Relaxed surfaces of Pt3V (P63/mmc)

Miller indices refer to the conventional cell with roughly a = 5.5 Å, c = 4.5 Å. A slab's termination, or an adsorbate's site, needn't be the most stable one. Unless it was free, the lattice is the bulk crystal's, which may come from another functional.

A (0001) slab (18 Pt and 6 V atoms), relaxed in r2SCAN:
24
Lattice="5.4985 0 0 -2.7492 4.7618 0 0 0 25.8281" pbc="T T F"
Pt 1.409 0.813 7.294
Pt 4.09 0.813 7.294
Pt 2.749 3.135 7.294
V 0 3.175 7.41
V 2.749 1.587 9.442
Pt 0 1.612 9.567
Pt -1.353 3.956 9.567
Pt 1.353 3.956 9.567
Pt 1.396 0.806 11.798
Pt 4.102 0.806 11.798
Pt 2.749 3.149 11.798
V 0 3.175 11.774
Pt 0 1.612 14.03
Pt -1.353 3.956 14.03
Pt 1.353 3.956 14.03
V 2.749 1.587 14.054
Pt 1.396 0.806 16.261
Pt 4.102 0.806 16.261
Pt 2.749 3.15 16.261
V 0 3.175 16.386
V 2.749 1.587 18.418
Pt 0 1.626 18.535
Pt -1.341 3.949 18.535
Pt 1.341 3.949 18.535

A (10-10) slab (18 Pt and 6 V atoms), relaxed in r2SCAN:
24
Lattice="4.5072 0 0 0 5.4985 0 0 0 27.2348" pbc="T T F"
Pt 1.127 1.373 7.408
Pt 1.127 4.125 7.408
Pt 3.38 2.749 7.918
V 3.38 0 8.108
V 1.127 2.749 9.605
Pt 1.127 0 9.729
Pt 3.38 1.411 10.417
Pt 3.38 4.088 10.417
Pt 1.127 1.401 12.058
Pt 1.127 4.097 12.058
Pt 3.38 0 12.849
V 3.38 2.749 12.805
V 1.127 0 14.43
Pt 1.127 2.749 14.386
Pt 3.38 1.348 15.176
Pt 3.38 4.15 15.176
Pt 1.127 1.339 16.817
Pt 1.127 4.16 16.817
Pt 3.38 2.749 17.506
V 3.38 0 17.63
V 1.127 2.749 19.127
Pt 1.127 0 19.317
Pt 3.38 1.376 19.827
Pt 3.38 4.122 19.827

A (10-13) slab (48 Pt and 16 V atoms), relaxed in r2SCAN:
64
Lattice="5.4985 0 0 2.7492 14.9796 0 0 0 25.7835" pbc="T T F"
Pt 2.749 2.555 7.492
V 5.498 2.572 7.467
Pt 4.096 8.592 7.887
Pt 6.901 8.592 7.887
Pt 1.401 0.354 8.048
Pt 4.097 0.354 8.048
Pt 2.749 6.405 8.41
V 5.498 6.521 8.619
Pt 2.749 13.102 8.734
V 5.498 13.144 8.865
Pt 1.341 4.225 9.033
Pt 4.158 4.225 9.033
Pt 4.128 10.925 9.335
Pt 6.869 10.925 9.335
V 2.749 1.795 9.895
Pt 5.498 1.96 9.94
V 2.749 8.582 10.088
Pt 5.498 8.633 10.211
Pt 4.139 14.548 10.699
Pt 6.858 14.548 10.699
Pt 1.35 6.317 10.862
Pt 4.148 6.317 10.862
V 2.749 12.265 11.259
Pt 5.498 12.288 11.346
Pt 2.749 3.992 11.531
V 5.498 4.057 11.543
Pt 4.093 10.022 12.067
Pt 6.904 10.022 12.067
Pt 1.391 1.804 12.316
Pt 4.108 1.804 12.316
Pt 2.749 7.766 12.721
V 5.498 7.752 12.776
V 5.498 14.481 13.008
Pt 2.749 14.468 13.063
Pt 1.358 5.45 13.467
Pt 4.14 5.45 13.467
Pt 4.093 12.212 13.717
Pt 6.904 12.212 13.717
V 2.749 3.196 14.24
Pt 5.498 3.261 14.253
Pt 5.498 9.945 14.438
V 2.749 9.968 14.525
Pt 1.399 0.937 14.922
Pt 4.1 0.937 14.922
Pt 4.139 7.685 15.085
Pt 6.858 7.685 15.085
Pt 5.498 13.6 15.574
V 2.749 13.651 15.696
Pt 2.749 5.293 15.843
V 5.498 5.458 15.89
Pt 4.128 11.309 16.449
Pt 6.869 11.309 16.449
Pt 1.408 3.029 16.751
Pt 4.09 3.029 16.751
V 5.498 9.09 16.918
Pt 2.749 9.131 17.05
V 2.749 0.733 17.165
Pt 5.498 0.849 17.374
Pt 1.348 6.9 17.735
Pt 4.15 6.9 17.735
Pt 4.096 13.641 17.897
Pt 6.901 13.641 17.897
V 2.749 4.683 18.318
Pt 5.498 4.699 18.293

A (20-21) slab (30 Pt and 10 V atoms), relaxed in r2SCAN:
40
Lattice="5.4985 0 0 2.7492 10.1949 0 0 0 23.3525" pbc="T T F"
Pt 4.137 9.585 7.341
Pt 6.86 9.585 7.341
Pt 2.749 4.539 7.399
V 5.498 4.512 7.386
Pt 5.498 1.737 7.63
Pt 4.127 6.843 7.593
Pt 6.87 6.843 7.593
V 2.749 1.653 7.703
V 5.498 8.477 9.28
Pt 1.379 3.338 9.377
Pt 4.119 3.338 9.377
Pt 2.749 8.429 9.457
V 2.749 5.748 9.653
Pt 5.498 5.759 9.729
Pt 1.396 0.617 9.827
Pt 4.103 0.617 9.827
V 2.749 2.254 11.486
Pt 5.498 2.294 11.524
Pt 4.097 7.332 11.514
Pt 6.9 7.332 11.514
Pt 1.401 4.625 11.839
Pt 4.097 4.625 11.839
Pt 5.498 9.662 11.829
V 2.749 9.702 11.866
Pt 1.353 1.144 13.525
Pt 4.145 1.144 13.525
Pt 5.498 6.197 13.624
V 2.749 6.208 13.7
Pt 2.749 3.528 13.896
Pt 4.119 8.618 13.976
Pt 6.878 8.618 13.976
V 5.498 3.479 14.072
V 5.498 0.108 15.65
Pt 2.749 0.024 15.722
Pt 4.127 5.113 15.76
Pt 6.87 5.113 15.76
Pt 1.361 2.371 16.011
Pt 4.137 2.371 16.011
Pt 2.749 7.417 15.953
V 5.498 7.444 15.966
